Relaxed structures from a DFT study of these cases:
- bis(diethylamino)silane adsorbed on a full inhibitor layer of aniline (bound by aniline → C6H6N* + ½ H2; 2.6 per nm²) on bare Mo(110)
- the reaction [C6H5N]H* + SiH2(NEt2)2 → [C6H5N]SiH2(NEt2)* + HNEt2 (SiH2(NEt2)2 = bis(diethylamino)silane) at a full inhibitor layer of aniline (bound by aniline → C6H6N* + ½ H2; 2.6 per nm²) on bare Mo(110)
- the reaction SiH2(NEt2)2 → SiH(NEt2)2* + H* (SiH2(NEt2)2 = bis(diethylamino)silane) at a full inhibitor layer of aniline (bound by aniline → C6H6N* + ½ H2; 2.6 per nm²) on bare Mo(110)
- the reaction SiH2(NEt2)2 → C8H21N2Si* + H* (by C-H scission; SiH2(NEt2)2 = bis(diethylamino)silane) at a full inhibitor layer of aniline (bound by aniline → C6H6N* + ½ H2; 2.6 per nm²) on bare Mo(110)
- bis(diethylamino)silane adsorbed on a full inhibitor layer of aniline (bound by aniline → C6H6N* + ½ H2; 2.6 per nm²), less one molecule per cell, on bare Mo(110)
- the reaction SiH2(NEt2)2 → SiH(NEt2)2* + H* (SiH2(NEt2)2 = bis(diethylamino)silane) at a full inhibitor layer of aniline (bound by aniline → C6H6N* + ½ H2; 2.6 per nm²), less one molecule per cell, on bare Mo(110)

They can include metastable forms and reference structures, such as a clean host or a free molecule. Learned potentials proposed many of the starting structures, and made any amorphous part.

A slab (C26H40Mo88N5Si), relaxed in r2SCAN+rVV10 with the first 44 atoms held:
160
Lattice="12.9631 0 0 -6.1003 11.8623 0 0 0 25" pbc="T T F"
Mo 6.482 0 6
Mo 9.15 0.539 6
Mo 11.819 1.078 6
Mo 1.525 1.618 6
Mo 4.194 2.157 6
Mo 6.863 2.696 6
Mo 9.532 3.235 6
Mo -0.762 3.774 6
Mo 1.906 4.314 6
Mo 4.575 4.853 6
Mo 7.244 5.392 6
Mo -3.05 5.931 6
Mo -0.381 6.47 6
Mo 2.288 7.01 6
Mo 4.957 7.549 6
Mo 7.625 8.088 6
Mo -2.669 8.627 6
Mo 0 9.166 6
Mo 2.669 9.706 6
Mo 5.338 10.245 6
Mo -4.957 10.784 6
Mo -2.288 11.323 6
Mo 0 0 8.223
Mo 2.669 0.539 8.223
Mo 5.338 1.078 8.223
Mo 8.007 1.618 8.223
Mo 10.676 2.157 8.223
Mo 0.381 2.696 8.223
Mo 3.05 3.235 8.223
Mo 5.719 3.774 8.223
Mo 8.388 4.314 8.223
Mo -1.906 4.853 8.223
Mo 0.763 5.392 8.223
Mo 3.431 5.931 8.223
Mo 6.1 6.47 8.223
Mo 8.769 7.01 8.223
Mo -1.525 7.549 8.223
Mo 1.144 8.088 8.223
Mo 3.813 8.627 8.223
Mo 6.482 9.166 8.223
Mo -3.813 9.706 8.223
Mo -1.144 10.245 8.223
Mo 1.525 10.784 8.223
Mo 4.194 11.323 8.223
Mo 6.483 0.043 10.443
Mo 11.816 1.051 10.448
Mo 1.531 1.561 10.405
Mo 4.184 2.164 10.446
Mo 6.875 2.703 10.427
Mo 4.574 4.865 10.415
Mo 7.22 5.399 10.45
Mo 9.883 5.939 10.435
Mo 4.952 7.561 10.398
Mo -2.649 8.598 10.441
Mo 0.009 9.189 10.435
Mo 9.174 0.542 10.519
Mo 9.539 3.229 10.45
Mo -0.785 3.801 10.463
Mo 1.904 4.301 10.47
Mo -0.362 6.463 10.491
Mo 2.286 7.001 10.456
Mo 7.623 8.09 10.485
Mo 2.653 9.732 10.48
Mo 5.33 10.232 10.495
Mo -4.961 10.75 10.451
Mo -2.274 11.313 10.464
Mo 0.479 2.663 12.524
Mo 2.675 0.542 12.551
Mo 3.002 3.275 12.562
Mo 5.593 3.752 12.585
Mo 8.418 4.317 12.602
Mo -1.859 4.865 12.644
Mo 3.403 5.963 12.611
Mo 6.138 6.474 12.6
Mo 8.775 6.939 12.64
Mo -1.575 7.555 12.557
Mo 3.923 8.566 12.639
Mo -1.102 10.292 12.559
Mo 1.525 10.788 12.611
Mo 6.851 11.818 12.645
Mo 5.33 1.065 12.667
Mo 7.984 1.704 12.724
Mo 10.753 2.134 12.72
Mo 1.133 8.131 12.684
Mo 6.54 9.133 12.74
Mo -3.784 9.601 12.683
Mo 0.744 5.504 12.836
Mo 4.131 11.363 12.775
H -2.13 9.139 13.699
N 7.353 5.708 14.201
N -0.671 4.63 14.414
N 2.649 10.617 14.408
C 7.029 4.341 14.492
C 0.827 1.173 14.607
C -0.6 3.204 14.554
C 2.556 9.198 14.594
C 0.735 2.632 14.665
C 8.107 3.393 14.722
C 3.765 7.035 14.73
C 12.641 0.344 14.827
C 11.328 0.963 14.818
C 6.466 1.544 14.782
C 5.39 2.518 14.771
C 5.674 3.93 14.762
C 2.504 6.306 14.821
C 3.799 8.492 14.797
H 6.717 9.155 14.805
H 1.785 0.754 14.915
C 7.834 1.991 14.93
C 11.191 2.402 14.865
C 1.266 7.085 14.863
C 1.307 8.53 14.863
H 7.724 6.31 14.98
Si -4.659 9.102 15.014
H -2.647 11.121 15.03
H 9.023 3.809 15.121
H 6.236 0.556 15.171
H 4.428 2.213 15.171
H 1.502 3.201 15.191
H 4.959 4.623 15.181
H 4.637 6.551 15.161
H 0.466 9.096 15.244
H 2.384 11.159 15.23
H 10.538 0.384 15.291
H -0.935 5.113 15.273
H 4.588 8.996 15.342
H 2.52 5.382 15.393
H 0.417 6.643 15.371
H 6.671 11.276 15.359
H 8.517 1.42 15.55
H 10.397 2.845 15.451
H -2.638 7.394 15.619
N 8.29 7.585 16.005
C -2.942 11.075 16.086
H 9.573 5.914 16.157
N -4.212 10.369 16.166
C -3.364 7.001 16.342
H 3.029 0.254 16.413
H -1.558 9.462 16.506
H 6.473 5.42 16.644
H 6.356 7.886 16.709
H -0.893 11.082 16.768
C -1.79 10.464 16.876
C 7.277 7.411 17.06
H 0.687 0.722 17.294
H 7.06 10.09 17.338
C 6.974 5.965 17.44
C -4.888 10.479 17.461
H 7.875 5.409 17.705
H -1.83 6.883 17.847
C -2.86 7.24 17.761
H -2.012 10.395 17.944
C 1.114 0.032 18.023
H 7.573 7.943 17.971
H -2.868 8.298 18.015
H -4.411 9.843 18.225
H 2.085 0.417 18.338
H 6.316 5.958 18.312
H 9.509 6.707 18.504
H 0.469 0.021 18.904

A slab (C26H40Mo88N5Si), relaxed in r2SCAN+rVV10 with the first 44 atoms held:
160
Lattice="12.9631 0 0 -6.1003 11.8623 0 0 0 25" pbc="T T F"
Mo 6.482 0 6
Mo 9.15 0.539 6
Mo 11.819 1.078 6
Mo 1.525 1.618 6
Mo 4.194 2.157 6
Mo 6.863 2.696 6
Mo 9.532 3.235 6
Mo -0.762 3.774 6
Mo 1.906 4.314 6
Mo 4.575 4.853 6
Mo 7.244 5.392 6
Mo -3.05 5.931 6
Mo -0.381 6.47 6
Mo 2.288 7.01 6
Mo 4.957 7.549 6
Mo 7.625 8.088 6
Mo -2.669 8.627 6
Mo 0 9.166 6
Mo 2.669 9.706 6
Mo 5.338 10.245 6
Mo -4.957 10.784 6
Mo -2.288 11.323 6
Mo 0 0 8.223
Mo 2.669 0.539 8.223
Mo 5.338 1.078 8.223
Mo 8.007 1.618 8.223
Mo 10.676 2.157 8.223
Mo 0.381 2.696 8.223
Mo 3.05 3.235 8.223
Mo 5.719 3.774 8.223
Mo 8.388 4.314 8.223
Mo -1.906 4.853 8.223
Mo 0.763 5.392 8.223
Mo 3.431 5.931 8.223
Mo 6.1 6.47 8.223
Mo 8.769 7.01 8.223
Mo -1.525 7.549 8.223
Mo 1.144 8.088 8.223
Mo 3.813 8.627 8.223
Mo 6.482 9.166 8.223
Mo -3.813 9.706 8.223
Mo -1.144 10.245 8.223
Mo 1.525 10.784 8.223
Mo 4.194 11.323 8.223
Mo 11.817 1.056 10.441
Mo 1.542 1.567 10.406
Mo 6.877 2.701 10.432
Mo 9.543 3.229 10.448
Mo -0.788 3.797 10.45
Mo 4.579 4.862 10.431
Mo 2.282 7.005 10.446
Mo 4.943 7.538 10.384
Mo -2.666 8.622 10.448
Mo -4.957 10.771 10.425
Mo 6.478 0.032 10.458
Mo 9.172 0.54 10.514
Mo 4.198 2.168 10.456
Mo 1.914 4.309 10.469
Mo 7.225 5.399 10.452
Mo -3.067 5.966 10.457
Mo -0.356 6.463 10.497
Mo 7.62 8.091 10.479
Mo -0.016 9.178 10.465
Mo 2.638 9.73 10.467
Mo 5.336 10.24 10.469
Mo -2.276 11.311 10.487
Mo 2.688 0.559 12.55
Mo 0.49 2.659 12.495
Mo 3.013 3.277 12.583
Mo 5.629 3.764 12.621
Mo 8.432 4.321 12.596
Mo -1.852 4.836 12.634
Mo 3.424 5.942 12.64
Mo 6.139 6.48 12.613
Mo 8.771 6.947 12.649
Mo 3.931 8.589 12.568
Mo 6.501 9.159 12.599
Mo -1.086 10.285 12.619
Mo 1.535 10.768 12.616
Mo 5.354 1.08 12.672
Mo 8.018 1.703 12.718
Mo 10.772 2.125 12.722
Mo 0.713 5.461 12.749
Mo -1.576 7.583 12.686
Mo 1.185 8.094 12.7
Mo -3.857 9.658 12.675
Mo 4.142 11.354 12.749
Mo 6.848 11.808 12.66
N 7.409 5.752 14.247
N -0.61 4.565 14.372
N 2.712 10.589 14.39
C -0.514 3.142 14.539
C 7.105 4.362 14.512
H -1.368 7.623 14.515
H -3.976 9.759 14.507
C 0.94 1.119 14.601
C 0.83 2.583 14.635
C 2.721 9.168 14.586
C 8.191 3.413 14.726
C 4.021 8.55 14.744
C 11.452 0.88 14.821
C 6.552 1.558 14.775
C 5.472 2.532 14.791
C 5.754 3.945 14.798
C 1.604 6.966 14.845
C 4.084 7.096 14.762
Si -2.66 8.702 14.764
C 12.772 0.278 14.864
H 1.915 0.727 14.899
C 7.917 2.009 14.92
C 11.285 2.323 14.855
C 2.904 6.297 14.878
C 1.527 8.406 14.864
H 7.808 6.253 15.04
H -2.506 11.637 15.004
H 1.602 3.165 15.14
H 9.116 3.81 15.12
H 5.021 6.677 15.119
H 6.342 0.565 15.158
H 4.517 2.223 15.204
H -0.803 5.073 15.233
H 0.637 8.913 15.204
H 4.801 9.128 15.231
H 2.484 11.123 15.228
H 10.658 0.291 15.277
H 5.056 4.633 15.252
H -2.807 5.775 15.285
H 0.778 6.435 15.305
H 2.967 5.35 15.404
H 6.812 11.191 15.367
H 8.605 1.427 15.525
H 10.496 2.748 15.466
H 6.874 8.296 15.741
N -1.782 9.874 15.794
N -3.451 7.631 15.945
C -2.148 11.272 15.974
C -3.107 6.247 16.227
H -1.242 11.848 16.178
H 8.954 5.711 16.56
H -0.66 8.353 16.647
C 7.165 7.983 16.749
H 0.722 10.512 16.688
H -4.165 11.276 16.825
H 6.908 6.926 16.867
H -4.14 9.317 16.946
C -1.073 9.317 16.947
H -1.052 6.374 16.953
C 8.655 8.241 16.955
C -3.154 11.602 17.075
H 2.909 0.823 17.224
C -2.029 6.016 17.286
H -1.942 4.947 17.503
H 6.569 8.544 17.474
C 0.056 10.185 17.491
H -1.771 9.093 17.771
H -4.012 7.899 17.957
H -2.874 11.15 18.029
H -0.313 11.073 18.007
H -2.263 6.526 18.223
H 0.647 9.607 18.204

A slab (C26H40Mo88N5Si), relaxed in r2SCAN+rVV10 with the first 44 atoms held:
160
Lattice="12.9631 0 0 -6.1003 11.8623 0 0 0 25" pbc="T T F"
Mo 6.482 0 6
Mo 9.15 0.539 6
Mo 11.819 1.078 6
Mo 1.525 1.618 6
Mo 4.194 2.157 6
Mo 6.863 2.696 6
Mo 9.532 3.235 6
Mo -0.762 3.774 6
Mo 1.906 4.314 6
Mo 4.575 4.853 6
Mo 7.244 5.392 6
Mo -3.05 5.931 6
Mo -0.381 6.47 6
Mo 2.288 7.01 6
Mo 4.957 7.549 6
Mo 7.625 8.088 6
Mo -2.669 8.627 6
Mo 0 9.166 6
Mo 2.669 9.706 6
Mo 5.338 10.245 6
Mo -4.957 10.784 6
Mo -2.288 11.323 6
Mo 0 0 8.223
Mo 2.669 0.539 8.223
Mo 5.338 1.078 8.223
Mo 8.007 1.618 8.223
Mo 10.676 2.157 8.223
Mo 0.381 2.696 8.223
Mo 3.05 3.235 8.223
Mo 5.719 3.774 8.223
Mo 8.388 4.314 8.223
Mo -1.906 4.853 8.223
Mo 0.763 5.392 8.223
Mo 3.431 5.931 8.223
Mo 6.1 6.47 8.223
Mo 8.769 7.01 8.223
Mo -1.525 7.549 8.223
Mo 1.144 8.088 8.223
Mo 3.813 8.627 8.223
Mo 6.482 9.166 8.223
Mo -3.813 9.706 8.223
Mo -1.144 10.245 8.223
Mo 1.525 10.784 8.223
Mo 4.194 11.323 8.223
Mo 11.813 1.055 10.447
Mo 1.535 1.566 10.402
Mo 6.882 2.706 10.428
Mo 9.542 3.23 10.445
Mo 4.583 4.864 10.425
Mo 2.286 6.999 10.449
Mo 4.944 7.543 10.384
Mo -2.671 8.62 10.448
Mo -4.966 10.781 10.404
Mo 6.476 0.034 10.46
Mo 9.171 0.543 10.516
Mo 4.198 2.17 10.455
Mo -0.784 3.794 10.456
Mo 1.914 4.304 10.468
Mo 7.227 5.403 10.459
Mo 9.896 5.958 10.452
Mo -0.354 6.46 10.488
Mo 7.619 8.091 10.478
Mo -0.015 9.169 10.452
Mo 2.639 9.729 10.468
Mo 5.333 10.242 10.477
Mo -2.278 11.309 10.479
Mo 0.498 2.652 12.508
Mo 2.668 0.507 12.573
Mo 3.022 3.272 12.563
Mo 5.62 3.768 12.615
Mo 8.429 4.328 12.605
Mo -1.847 4.835 12.633
Mo 3.419 5.953 12.62
Mo 6.142 6.487 12.622
Mo -1.579 7.576 12.647
Mo 3.927 8.575 12.599
Mo 6.515 9.151 12.608
Mo -3.846 9.63 12.644
Mo -1.134 10.255 12.637
Mo 1.527 10.778 12.608
Mo 5.358 1.095 12.672
Mo 8.009 1.707 12.721
Mo 10.779 2.123 12.72
Mo 8.772 6.968 12.658
Mo 1.165 8.106 12.677
Mo 6.869 11.804 12.677
Mo 0.728 5.463 12.776
Mo 4.127 11.349 12.755
H -1.836 11.846 13.684
N 7.408 5.73 14.24
N -0.627 4.567 14.384
N 2.668 10.596 14.395
C -0.542 3.143 14.549
C 7.098 4.355 14.527
H -1.524 7.619 14.52
C 2.636 9.174 14.584
C 0.916 1.125 14.668
C 0.795 2.582 14.662
C 8.179 3.402 14.721
Si -2.781 8.676 14.747
C 11.424 0.88 14.814
C 6.54 1.553 14.809
C 5.463 2.528 14.791
C 5.745 3.942 14.795
C 1.453 7.005 14.846
C 3.94 7.066 14.756
C 1.42 8.446 14.846
C 3.915 8.524 14.766
C 12.746 0.281 14.882
C 7.905 2.001 14.932
C 11.256 2.323 14.856
C 2.73 6.297 14.859
H 1.884 0.746 14.991
H 7.921 6.244 14.975
H 1.567 3.182 15.144
H 9.115 3.802 15.086
H 4.849 6.618 15.143
H 6.318 0.569 15.205
H 4.503 2.219 15.19
H 5.043 4.631 15.242
H -0.822 5.074 15.247
H 0.533 8.975 15.161
H 2.427 11.132 15.228
H 10.625 0.289 15.257
H 0.611 6.513 15.318
H 4.691 9.076 15.286
H -2.954 11.396 15.328
H 2.774 5.352 15.39
H 6.778 11.19 15.381
H 8.603 1.42 15.525
H 10.465 2.746 15.464
H -2.68 5.768 15.614
H 6.504 7.922 15.664
N -3.735 7.531 15.797
N -1.925 9.733 15.914
C -2.355 11.098 16.187
H -1.483 11.765 16.195
H -4.613 9.338 16.31
C -3.055 6.394 16.432
H -0.705 8.213 16.635
C 6.889 7.866 16.686
C 8.345 8.307 16.678
H 0.594 10.428 16.675
H 8.18 5.114 16.863
H -2.177 6.719 17.011
H 6.746 6.847 17.047
C -1.135 9.151 16.997
H 6.294 8.535 17.314
C 9.054 5.537 17.36
H -4.143 10.91 17.444
C -0.008 10.047 17.504
C -3.148 11.354 17.469
H 2.827 0.57 17.598
H 9.659 4.703 17.726
H -4.212 8.35 17.7
H -1.772 8.879 17.855
H -0.382 10.904 18.065
H 8.713 6.098 18.231
H 0.65 9.476 18.162
H -2.637 10.978 18.358
